Relaxed structures: Im-3m W(110) on P63/mmc Tl(10-11)

6 cells of W(110) on 2 of Tl(10-11), with [001] along [2-1-1-3]; the film is strained by +4.4% and −0.2% in the plane and −1.5% along its normal. The learned potential PET-MAD placed the film on the substrate, for up to three pairs of terminations. DFT then relaxed up to 6 Å on each side of the interface, with the rest of the substrate held and the rest of the film rigid, and the same atoms of each slab alone.

The interface (Tl20W36), relaxed in r2SCAN+rVV10:
56
Lattice="1.7494 6.3083 0 -6.9977 0 0 0 0 38.4" pbc="T T F"
Tl -3.482 1.352 7.103
Tl 0.016 1.352 7.103
Tl -3.487 4.662 7.481
Tl 0.012 4.662 7.481
Tl -5.234 2.72 9.785
Tl -1.735 2.72 9.785
Tl -5.25 6.106 10.174
Tl -1.752 6.106 10.174
Tl -3.499 4.125 12.387
Tl 0 4.125 12.387
Tl -5.248 1.214 12.83
Tl -1.749 1.214 12.83
Tl -1.77 5.566 15.206
Tl -5.255 5.689 15.203
Tl 0.355 2.678 15.424
Tl -3.217 2.568 15.551
Tl -5.503 0.864 17.926
Tl -1.993 0.177 17.953
Tl -1.21 3.349 18.03
Tl -4.751 4.086 18.006
W -3.849 0.539 20.446
W -5.609 2.63 20.441
W -2.978 3.699 20.446
W -0.342 4.755 20.44
W -4.729 5.802 20.439
W -1.222 1.589 20.45
W -1.659 0.016 22.605
W -6.04 1.067 22.604
W -3.413 2.117 22.589
W -0.785 3.172 22.604
W -5.166 4.221 22.598
W -2.536 5.272 22.588
W -3.849 0.542 24.794
W -1.227 1.594 24.796
W -5.596 2.644 24.796
W -2.975 3.695 24.794
W -0.352 4.748 24.795
W -4.721 5.797 24.794
W -1.662 0.016 27.002
W -6.035 1.067 27.002
W -3.411 2.119 27.002
W -0.787 3.17 27.002
W -5.161 4.221 27.002
W -2.537 5.273 27.002
W -3.849 0.541 29.2
W -1.225 1.592 29.2
W -5.598 2.643 29.2
W -2.974 3.695 29.2
W -0.35 4.746 29.2
W -4.724 5.798 29.2
W -1.665 0.017 31.309
W -6.038 1.069 31.309
W -3.414 2.12 31.309
W -0.79 3.171 31.309
W -5.164 4.223 31.309
W -2.539 5.274 31.309

The slab of P63/mmc Tl(10-11) alone (Tl20), relaxed in r2SCAN+rVV10:
20
Lattice="1.7494 6.3083 0 -6.9977 0 0 0 0 25.6" pbc="T T F"
Tl -3.482 1.352 7.285
Tl 0.016 1.352 7.285
Tl -3.487 4.662 7.663
Tl 0.012 4.662 7.663
Tl -5.234 2.72 9.966
Tl -1.735 2.72 9.966
Tl -5.25 6.106 10.356
Tl -1.752 6.106 10.356
Tl -3.499 4.125 12.569
Tl 0 4.125 12.569
Tl -5.248 1.214 13.012
Tl -1.749 1.214 13.012
Tl -5.221 5.579 15.152
Tl -1.721 5.58 15.151
Tl -3.576 2.683 15.624
Tl -0.078 2.683 15.623
Tl -5.264 0.677 17.742
Tl -1.764 0.678 17.745
Tl -5.266 4.082 18.253
Tl -1.767 4.085 18.25

The strained slab of Im-3m W(110) alone (W36), relaxed in r2SCAN+rVV10:
36
Lattice="1.7494 6.3083 0 -6.9977 0 0 0 0 24" pbc="T T F"
W -3.847 0.544 6.591
W -1.22 1.596 6.592
W -5.594 2.647 6.591
W -2.972 3.699 6.591
W -0.346 4.75 6.592
W -4.718 5.802 6.591
W -1.655 0.019 8.702
W -6.029 1.071 8.703
W -3.405 2.122 8.703
W -0.781 3.174 8.702
W -5.154 4.224 8.702
W -2.53 5.276 8.703
W -3.842 0.544 10.902
W -1.218 1.596 10.903
W -5.592 2.647 10.902
W -2.967 3.699 10.902
W -0.343 4.75 10.902
W -4.717 5.802 10.903
W -1.655 0.019 13.102
W -6.029 1.071 13.102
W -3.404 2.122 13.102
W -0.78 3.174 13.102
W -5.154 4.225 13.102
W -2.53 5.276 13.102
W -3.842 0.544 15.3
W -1.218 1.596 15.3
W -5.592 2.647 15.3
W -2.968 3.699 15.3
W -0.343 4.75 15.3
W -4.717 5.801 15.3
W -1.658 0.021 17.409
W -6.031 1.072 17.409
W -3.407 2.124 17.409
W -0.783 3.175 17.409
W -5.157 4.226 17.409
W -2.533 5.278 17.409
